Relaxed structures: I4/mmm WSi2(001) on Pmn21 Cu2HgSiSe4(010)

10 cells of WSi2(001) on 2 of Cu2HgSiSe4(010), with [100] along [001]; the film is strained by +2.6% and −0.1% in the plane and −0.3% along its normal. The learned potential PET-MAD placed the film on the substrate, for up to three pairs of terminations. DFT then relaxed up to 6 Å on each side of the interface, with the rest of the substrate held and the rest of the film rigid, and the same atoms of each slab alone.

The interface (32 Cu, 16 Hg, 64 Se, 76 Si and 30 W atoms), relaxed in r2SCAN+rVV10:
218
Lattice="6.5741 0 0 0 16.0053 0 0 0 50.4" pbc="T T F"
Se 0.906 2.204 6.596
Se 0.906 5.802 6.598
Se 0.906 10.207 6.596
Se 0.906 13.805 6.598
Se 4.384 3.998 7.326
Se 4.384 12 7.326
Cu 3.06 2.074 7.469
Cu 3.062 5.92 7.466
Cu 3.06 10.077 7.469
Cu 3.062 13.922 7.466
Si 0.088 4.004 7.735
Si 0.088 12.007 7.735
Hg 0.127 0.005 7.89
Hg 0.127 8.008 7.89
Se 3.989 7.999 8.031
Se 3.989 16.002 8.031
Hg 3.29 3.996 9.861
Hg 3.29 11.998 9.861
Se 0.615 4.004 9.985
Se 0.615 12.007 9.985
Si 3.332 -0.001 10.217
Si 3.332 8.002 10.217
Se 1.048 0 10.415
Se 1.048 8.002 10.415
Cu 0.007 2.009 11.162
Cu 0.007 5.994 11.162
Cu 0.007 10.011 11.162
Cu 0.007 13.997 11.162
Se 4.195 1.814 11.293
Se 4.195 6.189 11.293
Se 4.195 9.817 11.293
Se 4.195 14.191 11.293
Se 0.908 2.187 13.407
Se 0.908 5.815 13.407
Se 0.908 10.19 13.407
Se 0.908 13.818 13.407
Cu 3.294 1.993 13.538
Cu 3.294 6.01 13.538
Cu 3.294 9.995 13.538
Cu 3.294 14.013 13.538
Se 4.335 4.001 14.309
Se 4.335 12.004 14.309
Si 0.053 4.001 14.525
Si 0.053 12.004 14.525
Se 3.908 0 14.719
Hg 6.564 0 14.709
Se 3.908 8.003 14.719
Hg 6.564 8.003 14.709
Se 0.621 4.001 16.753
Hg 3.277 4.001 16.764
Se 0.621 12.004 16.753
Hg 3.277 12.004 16.764
Si 3.34 0 16.948
Si 3.34 8.003 16.948
Se 1.048 0 17.164
Se 1.048 8.003 17.164
Cu 0.007 2.009 17.934
Cu 0.007 5.994 17.934
Cu 0.007 10.011 17.934
Cu 0.007 13.997 17.934
Se 4.195 1.814 18.065
Se 4.195 6.189 18.065
Se 4.195 9.817 18.065
Se 4.195 14.191 18.065
Se 0.908 2.187 20.179
Se 0.908 5.815 20.179
Se 0.908 10.19 20.179
Se 0.908 13.818 20.179
Cu 3.294 1.993 20.31
Cu 3.294 6.01 20.31
Cu 3.294 9.995 20.31
Cu 3.294 14.013 20.31
Se 4.335 4.001 21.081
Se 4.335 12.004 21.081
Si 0.053 4.001 21.297
Si 0.053 12.004 21.297
Se 3.908 0 21.491
Hg 6.564 0 21.481
Se 3.908 8.003 21.491
Hg 6.564 8.003 21.481
Se 0.621 4.001 23.525
Hg 3.277 4.001 23.536
Se 0.621 12.004 23.525
Hg 3.277 12.004 23.536
Si 3.34 0 23.72
Si 3.34 8.003 23.72
Se 1.048 0 23.936
Se 1.048 8.003 23.936
Cu 0.007 2.009 24.706
Cu 0.007 5.994 24.706
Cu 0.007 10.011 24.706
Cu 0.007 13.997 24.706
Se 4.195 1.814 24.838
Se 4.195 6.189 24.838
Se 4.195 9.817 24.838
Se 4.195 14.191 24.838
Se 0.908 2.187 26.951
Se 0.908 5.815 26.951
Se 0.908 10.19 26.951
Se 0.908 13.818 26.951
Cu 3.269 1.954 27.071
Cu 3.267 6.07 27.057
Cu 3.313 10.166 27.092
Cu 3.313 13.837 27.096
Se 4.391 4.013 27.544
Si 0.054 4 28.042
Si 0.037 12.008 28.137
Hg 0.015 8.003 28.214
Se 3.932 8.018 28.191
Se 3.914 15.99 28.189
Se 4.301 11.998 28.266
Hg 0.018 15.984 28.257
Hg 2.997 3.886 29.717
Se 0.554 4.216 30.258
Se 0.816 12.074 30.344
Si 3.39 0.265 30.385
Si 3.444 7.702 30.395
Se 1.235 8.204 30.642
Se 1.134 15.987 30.729
Se 4.338 5.759 31.248
Hg 3.527 11.89 31.212
Se 4.382 2.166 31.274
Cu 0.316 2.122 31.364
Se 4.746 9.193 31.477
Se 4.535 14.66 31.46
Cu 1.171 10.301 32.134
Cu 0.346 13.752 32.134
Cu 6.406 7.081 32.256
Si 0.912 2.448 33.557
Si 0.865 5.456 33.594
Si 4.117 2.336 33.699
Si 4.152 5.66 33.679
Si 0.887 8.677 33.744
Si 4.2 8.762 33.728
Si 0.954 12.034 33.677
Si 4.168 11.97 33.676
Si 4.206 15.225 33.723
Si 0.877 15.329 33.726
W 2.523 3.981 34.926
W 5.736 3.973 34.94
W 5.828 7.166 34.938
W 5.839 13.591 34.914
W 2.552 0.777 34.962
W 5.799 0.805 34.97
W 2.578 7.192 34.969
W 2.52 10.381 34.95
W 5.833 10.386 34.96
W 2.546 13.612 34.972
Si 0.885 2.401 36.18
Si 4.148 2.394 36.242
Si 0.884 5.57 36.176
Si 4.181 5.581 36.235
Si 0.888 8.786 36.228
Si 4.184 8.789 36.246
Si 0.906 11.988 36.204
Si 4.182 11.988 36.211
Si 0.878 15.189 36.223
Si 4.194 15.194 36.247
Si 2.526 0.785 37.516
Si 5.823 0.793 37.516
Si 2.518 3.989 37.51
Si 5.819 3.984 37.507
Si 2.535 7.184 37.509
Si 5.825 7.185 37.519
Si 2.539 10.392 37.509
Si 5.82 10.396 37.503
Si 2.538 13.586 37.509
Si 5.822 13.577 37.507
W 0.89 2.386 38.819
W 4.177 2.386 38.819
W 0.89 5.587 38.819
W 4.177 5.587 38.819
W 0.89 8.788 38.819
W 4.177 8.788 38.819
W 0.89 11.989 38.819
W 4.177 11.989 38.819
W 0.89 15.19 38.819
W 4.177 15.19 38.819
Si 2.535 0.784 40.097
Si 5.822 0.784 40.097
Si 2.535 3.985 40.097
Si 5.822 3.985 40.097
Si 2.535 7.186 40.097
Si 5.822 7.186 40.097
Si 2.535 10.387 40.097
Si 5.822 10.387 40.097
Si 2.535 13.588 40.097
Si 5.822 13.588 40.097
Si 0.891 2.384 41.394
Si 4.178 2.384 41.394
Si 0.891 5.585 41.394
Si 4.178 5.585 41.394
Si 0.891 8.786 41.394
Si 4.178 8.786 41.394
Si 0.891 11.988 41.394
Si 4.178 11.988 41.394
Si 0.891 15.189 41.394
Si 4.178 15.189 41.394
W 2.534 0.785 42.648
W 5.821 0.785 42.648
W 2.534 3.986 42.648
W 5.821 3.986 42.648
W 2.534 7.187 42.648
W 5.821 7.187 42.648
W 2.534 10.388 42.648
W 5.821 10.388 42.648
W 2.534 13.589 42.648
W 5.821 13.589 42.648
Si 0.893 2.384 43.894
Si 4.18 2.384 43.894
Si 0.893 5.585 43.894
Si 4.18 5.585 43.894
Si 0.893 8.786 43.894
Si 4.18 8.786 43.894
Si 0.893 11.987 43.894
Si 4.18 11.987 43.894
Si 0.893 15.188 43.894
Si 4.18 15.188 43.894

The strained slab of I4/mmm WSi2(001) alone (60 Si and 30 W atoms), relaxed in r2SCAN+rVV10:
90
Lattice="6.5741 0 0 0 16.0053 0 0 0 24" pbc="T T F"
Si 0.877 2.405 6.915
Si 4.164 2.405 6.915
Si 0.877 5.606 6.915
Si 4.164 5.606 6.915
Si 0.877 8.807 6.915
Si 4.164 8.807 6.915
Si 0.877 12.008 6.915
Si 4.164 12.008 6.915
Si 0.877 15.209 6.915
Si 4.164 15.209 6.915
W 2.521 0.805 8.143
W 5.808 0.805 8.143
W 2.521 4.006 8.143
W 5.808 4.006 8.143
W 2.521 7.207 8.143
W 5.808 7.207 8.143
W 2.521 10.408 8.143
W 5.808 10.408 8.143
W 2.521 13.609 8.143
W 5.808 13.609 8.143
Si 0.877 2.405 9.411
Si 4.164 2.405 9.411
Si 0.877 5.606 9.41
Si 4.164 5.606 9.411
Si 0.877 8.807 9.411
Si 4.164 8.807 9.411
Si 0.877 12.008 9.411
Si 4.164 12.008 9.411
Si 0.877 15.209 9.411
Si 4.164 15.209 9.411
Si 2.521 0.805 10.693
Si 5.808 0.805 10.693
Si 2.521 4.006 10.693
Si 5.808 4.006 10.693
Si 2.521 7.207 10.693
Si 5.808 7.207 10.693
Si 2.521 10.409 10.693
Si 5.808 10.409 10.693
Si 2.521 13.61 10.693
Si 5.808 13.61 10.693
W 0.877 2.406 12.001
W 4.164 2.406 12.001
W 0.877 5.607 12.001
W 4.164 5.607 12.001
W 0.877 8.808 12.001
W 4.164 8.808 12.001
W 0.877 12.009 12.001
W 4.164 12.009 12.001
W 0.877 15.21 12.001
W 4.164 15.21 12.001
Si 2.522 0.805 13.278
Si 5.809 0.805 13.278
Si 2.522 4.006 13.278
Si 5.809 4.006 13.278
Si 2.522 7.207 13.278
Si 5.809 7.207 13.278
Si 2.522 10.408 13.278
Si 5.809 10.408 13.278
Si 2.522 13.609 13.278
Si 5.809 13.609 13.278
Si 0.879 2.405 14.575
Si 4.166 2.405 14.575
Si 0.879 5.606 14.575
Si 4.166 5.606 14.575
Si 0.879 8.807 14.575
Si 4.166 8.807 14.575
Si 0.879 12.008 14.575
Si 4.166 12.008 14.575
Si 0.879 15.209 14.575
Si 4.166 15.209 14.575
W 2.521 0.805 15.829
W 5.808 0.805 15.829
W 2.521 4.006 15.829
W 5.808 4.006 15.829
W 2.521 7.207 15.829
W 5.808 7.207 15.829
W 2.521 10.409 15.829
W 5.808 10.409 15.829
W 2.521 13.61 15.829
W 5.808 13.61 15.829
Si 0.88 2.405 17.075
Si 4.167 2.405 17.075
Si 0.88 5.606 17.075
Si 4.167 5.606 17.075
Si 0.88 8.807 17.075
Si 4.167 8.807 17.075
Si 0.88 12.008 17.075
Si 4.167 12.008 17.075
Si 0.88 15.209 17.075
Si 4.167 15.209 17.075
